Relaxed structures: Mo on Cd2SeTe(001)

The contact is strained to fit the semiconductor's face, in one or more orientations, and the learned potential PET-MAD chose the terminations. DFT then relaxed each cell, with the semiconductor's middle held.

A periodic cell with two interfaces (Cd18Mo32Se12Te10), relaxed in r2SCAN:
72
Lattice="4.5002 4.5008 0 -4.5002 4.5008 0 1.3733 2.5999 42.5417" pbc="T T T"
Cd -2.25 2.25 0
Cd 2.25 2.25 0
Te 0 2.25 1.693
Te 0 6.751 1.693
Cd 0 4.501 3.385
Cd 0 9.002 3.385
Se -2.25 4.501 4.854
Se 2.25 4.501 4.854
Cd -2.25 6.751 6.324
Cd 2.25 6.751 6.324
Te -0.009 2.269 8.015
Te 0.009 6.77 8.015
Cd 0.031 4.528 9.716
Cd -0.027 9.029 9.716
Se 2.252 4.233 11.117
Se -2.248 4.662 11.278
Cd 2.251 6.651 11.834
Cd -2.247 4.893 14.045
Te -0.026 2.604 14.07
Te 0.032 7.104 14.071
Se 2.257 4.831 14.609
Mo 0.046 4.84 15.887
Mo -2.246 7.142 15.913
Mo 2.254 7.062 15.902
Mo -0.037 9.34 15.89
Mo 0.015 2.59 17.431
Mo -2.244 4.83 17.441
Mo -0.009 7.089 17.43
Mo 2.252 4.844 17.457
Mo -0.004 4.844 18.99
Mo -2.252 7.093 18.994
Mo 2.249 7.092 18.985
Mo 0.001 9.345 18.988
Mo 0.004 2.587 20.569
Mo -2.246 4.84 20.576
Mo 2.257 4.837 20.58
Mo 0.008 7.09 20.569
Mo 0.003 4.84 22.12
Mo -2.246 7.09 22.139
Mo 2.253 7.093 22.136
Mo 0.003 9.341 22.116
Mo 0.003 2.587 23.72
Mo -2.248 4.838 23.719
Mo 2.25 4.84 23.718
Mo -0.001 7.091 23.719
Mo 0.012 9.338 25.206
Mo 0.002 4.839 25.255
Mo -2.244 7.083 25.274
Mo 2.257 7.094 25.272
Mo 0.013 2.532 26.808
Mo -2.295 4.835 26.829
Mo 2.323 4.838 26.775
Mo 0.021 7.139 26.805
Se -0.018 9.338 28.179
Se -2.25 7.11 28.265
Se 2.253 7.068 28.273
Cd 0.017 4.838 28.647
Cd 3.66 4.852 30.85
Te 1.043 4.848 31.494
Te 1.739 9.351 31.629
Cd 1.306 2.566 33.283
Cd 1.305 7.134 33.281
Se -0.926 7.121 34.753
Se 3.573 7.08 34.753
Cd -0.877 4.85 36.217
Cd 3.623 4.85 36.217
Te 1.373 4.85 37.91
Te 1.373 9.351 37.91
Cd 1.373 2.6 39.602
Cd 1.373 7.101 39.602
Se -0.877 7.101 41.072
Se 3.623 7.101 41.072

A periodic cell with two interfaces (Cd36Mo72Se22Te20), relaxed in r2SCAN:
150
Lattice="4.5002 4.5008 0 -9.0005 9.0015 0 2.1014 -6.0474 43.6623" pbc="T T T"
Cd -2.25 2.25 0
Cd 2.25 2.25 0
Cd -6.75 6.751 0
Cd -2.25 6.751 0
Te 0 2.25 1.693
Te -4.5 6.751 1.693
Te 0 6.751 1.693
Te -4.5 11.252 1.693
Cd 0 0 3.385
Cd -4.5 4.501 3.385
Cd 0 4.501 3.385
Cd -4.5 9.002 3.385
Se -2.25 4.501 4.854
Se 2.25 4.501 4.854
Se -6.75 9.002 4.854
Se -2.25 9.002 4.854
Cd -2.25 2.25 6.324
Cd 2.25 2.25 6.324
Cd -6.75 6.751 6.324
Cd -2.25 6.751 6.324
Te 0.007 6.587 8.007
Te -4.515 6.685 7.991
Te -4.478 11.423 8.019
Te -0.019 2.3 8.052
Cd -4.312 9.053 9.463
Cd -4.439 4.321 9.643
Cd -0.137 0.172 9.861
Cd -0.087 4.455 9.952
Se -2.217 8.832 11.061
Se -6.566 9.309 11.101
Se 2.211 3.969 11.199
Se -2.398 4.896 11.176
Cd -6.606 6.798 11.268
Cd -2.612 4.094 13.607
Cd 2.788 0.851 13.717
Cd 2.016 4.055 13.771
Te 0.701 -1.586 13.932
Te -0.455 1.969 13.941
Te -0.207 6.215 13.882
Te -3.79 7.53 14.075
Se -5.688 4.979 14.424
Mo -4.198 3.443 16.098
Mo -1.898 5.707 16.102
Mo 1.434 0.005 16.19
Mo -1.196 0.504 16.239
Mo 3.667 2.329 16.162
Mo 1.063 2.665 16.192
Mo -1.602 3.108 16.224
Mo -7.166 6.41 16.243
Mo -4.996 8.732 16.243
Mo 0.735 5.266 16.256
Mo -4.518 6.104 16.311
Mo -2.383 8.32 16.309
Mo -0.447 4.198 18.445
Mo -0.82 6.816 18.426
Mo 0.29 -1.049 18.475
Mo 2.527 1.21 18.5
Mo -0.074 1.569 18.482
Mo -2.695 1.948 18.457
Mo 2.19 3.798 18.514
Mo -3.077 4.585 18.472
Mo -5.674 4.924 18.538
Mo -3.438 7.194 18.546
Mo -6.074 7.578 18.466
Mo -3.83 9.833 18.47
Mo -1.573 3.069 20.748
Mo 0.674 5.322 20.739
Mo -2.31 8.311 20.743
Mo 1.423 0.079 20.753
Mo -1.2 0.452 20.773
Mo 3.674 2.321 20.766
Mo 1.05 2.706 20.778
Mo -4.173 3.436 20.782
Mo -1.927 5.681 20.795
Mo -4.561 6.071 20.767
Mo -7.196 6.45 20.767
Mo -4.956 8.703 20.784
Mo 0.308 -1.062 23.033
Mo -0.095 1.585 23.038
Mo 2.156 3.837 23.024
Mo -5.686 4.935 23.043
Mo -0.808 6.802 23.029
Mo -3.439 7.197 23.036
Mo -6.069 7.571 23.017
Mo -3.813 9.814 22.994
Mo 2.543 1.204 23.055
Mo -2.693 1.944 23.074
Mo -0.435 4.19 23.086
Mo -3.053 4.558 23.051
Mo 3.673 2.319 25.246
Mo 1.804 -2.556 25.314
Mo 4.055 -0.31 25.327
Mo 1.411 0.083 25.264
Mo -1.182 0.422 25.335
Mo -1.961 5.72 25.32
Mo -4.557 6.062 25.3
Mo -2.304 8.305 25.264
Mo 1.063 2.693 25.398
Mo -1.572 3.069 25.412
Mo -4.186 3.448 25.359
Mo 0.676 5.321 25.399
Mo 0.276 -1.109 27.471
Mo 2.607 1.154 27.48
Mo -5.748 4.997 27.477
Mo 2.915 -1.425 27.574
Mo 5.202 0.793 27.565
Mo -2.645 1.888 27.581
Mo -0.53 4.251 27.582
Mo -3.413 7.245 27.563
Mo 2.137 3.77 27.717
Mo -3.098 4.556 27.722
Mo -0.826 6.846 27.691
Mo -0.046 1.54 27.756
Se 1.517 -0.071 29.392
Se 3.918 2.053 29.47
Se -4.771 6.284 29.493
Se -3.699 2.934 29.658
Se 0.478 3.24 29.683
Cd -2.391 8.537 29.974
Cd -1.615 0.841 30.196
Cd -1.5 5.36 30.204
Cd 4.143 0.785 32.381
Te -6.694 5.163 32.59
Te -2.798 5.249 32.643
Te -2.73 0.709 32.706
Te 1.538 0.718 32.86
Cd -2.266 2.999 34.24
Cd -2.198 7.352 34.348
Cd 2.082 3.03 34.427
Cd 2.166 -1.419 34.541
Se 4.453 -1.545 35.84
Se -0.149 -1.584 35.871
Se -4.539 2.963 35.862
Se -0.164 2.972 35.901
Cd -0.149 0.704 37.338
Cd 4.352 0.704 37.338
Cd -4.649 5.204 37.338
Cd -0.149 5.204 37.338
Te 2.101 -3.797 39.031
Te -2.399 0.704 39.031
Te 2.101 0.704 39.031
Te -2.399 5.204 39.031
Cd 2.101 -1.547 40.723
Cd -2.399 2.954 40.723
Cd 2.101 2.954 40.723
Cd -2.399 7.455 40.723
Se -0.149 -1.547 42.192
Se 4.352 -1.547 42.192
Se -4.649 2.954 42.192
Se -0.149 2.954 42.192

A periodic cell with two interfaces (Cd32Mo72Se22Te17), relaxed in r2SCAN:
143
Lattice="9.0005 0 0 0 9.0015 0 -3.4326 1.4862 40.9429" pbc="T T T"
Cd 2.25 2.25 0
Cd 6.75 2.25 0
Cd 2.25 6.751 0
Cd 6.75 6.751 0
Te 0 2.25 1.693
Te 4.5 2.25 1.693
Te 0 6.751 1.693
Te 4.5 6.751 1.693
Cd 0 4.501 3.384
Cd 4.5 4.501 3.384
Cd 0 9.002 3.384
Cd 4.5 9.002 3.384
Se 2.25 4.501 4.854
Se 6.75 4.501 4.854
Se 2.25 9.002 4.854
Se 6.75 9.002 4.854
Cd 2.25 2.25 6.324
Cd 6.75 2.25 6.324
Cd 2.25 6.751 6.324
Cd 6.75 6.751 6.324
Te 4.49 6.159 7.932
Te 0.019 2.496 8.012
Te -0.018 7.038 7.993
Te 4.542 2.19 8.192
Cd 4.616 8.594 9.099
Cd 0.007 4.791 9.638
Cd 0.025 9.319 9.734
Cd 4.773 2.981 10.988
Te 2.368 4.731 11.345
Se 7.187 1.288 11.545
Se 2.348 1.396 11.616
Se 7.102 4.766 11.559
Se 0.724 7.587 11.74
Se 5.138 7.617 11.66
Mo 1.69 3.047 13.524
Mo 6.228 3.053 13.479
Mo 6.135 6.066 13.546
Mo 6.151 9.069 13.537
Mo 3.97 1.542 13.649
Mo 1.649 6.048 13.639
Mo 1.643 9.051 13.63
Mo -0.511 1.556 13.708
Mo -0.503 4.527 13.691
Mo 3.966 4.537 13.669
Mo -0.715 7.539 13.764
Mo 3.809 7.542 13.762
Mo -0.551 3.046 15.834
Mo 3.939 3.04 15.795
Mo 6.184 4.536 15.833
Mo 1.681 1.546 15.901
Mo 6.179 1.553 15.855
Mo 1.676 4.546 15.889
Mo -0.614 6.037 15.871
Mo 3.906 6.038 15.866
Mo 1.625 7.542 15.928
Mo 6.106 7.544 15.894
Mo -0.609 9.049 15.874
Mo 3.906 9.05 15.87
Mo -0.591 1.546 18.143
Mo 3.925 1.544 18.14
Mo 1.68 3.046 18.113
Mo 6.164 3.046 18.102
Mo -0.584 4.538 18.128
Mo 3.921 4.539 18.129
Mo 1.661 6.042 18.129
Mo 6.161 6.044 18.113
Mo -0.604 7.547 18.139
Mo 3.9 7.542 18.132
Mo 1.648 9.046 18.12
Mo 6.162 9.049 18.113
Mo 1.668 1.541 20.384
Mo 6.163 1.548 20.398
Mo 3.923 3.041 20.39
Mo -0.58 3.053 20.375
Mo 1.659 4.543 20.387
Mo 6.182 4.543 20.376
Mo 3.914 6.039 20.384
Mo -0.596 6.054 20.39
Mo 1.668 7.548 20.383
Mo 6.149 7.548 20.379
Mo -0.59 9.048 20.401
Mo 3.907 9.041 20.368
Mo -0.606 1.54 22.643
Mo 1.646 3.042 22.644
Mo 6.186 3.051 22.647
Mo 3.964 4.53 22.579
Mo 1.66 6.052 22.638
Mo 6.177 6.051 22.639
Mo -0.61 7.54 22.623
Mo 6.142 9.069 22.638
Mo 3.916 1.532 22.653
Mo -0.594 4.551 22.682
Mo 3.928 7.54 22.654
Mo 1.663 9.046 22.661
Mo 1.629 1.532 24.816
Mo 1.793 4.523 24.767
Mo 3.88 6.028 24.816
Mo 1.58 7.555 24.849
Mo 6.168 7.58 24.826
Mo 6.181 1.558 24.896
Mo 3.949 2.993 24.856
Mo -0.593 3.063 24.947
Mo 6.094 4.583 24.885
Mo -0.581 9.071 24.873
Mo -0.575 6.049 24.965
Mo 3.904 9.007 25.029
Se 0.42 4.554 26.812
Se 3.076 1.695 26.909
Se 6.67 6.194 26.89
Se 3.1 7.23 26.883
Se -1.21 1.528 26.964
Cd 4.583 4.138 27.394
Cd 0.377 7.944 27.46
Cd 5.543 8.886 27.524
Cd -0.81 3.555 29.302
Te 5.577 3.787 30.011
Te 1.746 3.644 30.123
Te 4.677 8.354 30.088
Te 0.075 8.124 30.168
Cd 1.18 1.304 31.596
Cd 1.177 5.977 31.638
Cd 5.683 6.224 31.609
Cd 5.605 1.37 31.737
Se -1.142 1.501 33.135
Se 3.327 1.475 33.216
Se -1.151 5.971 33.153
Se 3.394 6.005 33.161
Cd -1.182 3.737 34.619
Cd 3.318 3.737 34.619
Cd -1.182 8.237 34.619
Cd 3.318 8.237 34.619
Te 1.068 3.737 36.312
Te 5.568 3.737 36.312
Te 1.068 8.237 36.312
Te 5.568 8.237 36.312
Cd 1.068 1.486 38.003
Cd 5.568 1.486 38.003
Cd 1.068 5.987 38.003
Cd 5.568 5.987 38.003
Se -1.182 1.486 39.473
Se 3.318 1.486 39.473
Se -1.182 5.987 39.473
Se 3.318 5.987 39.473
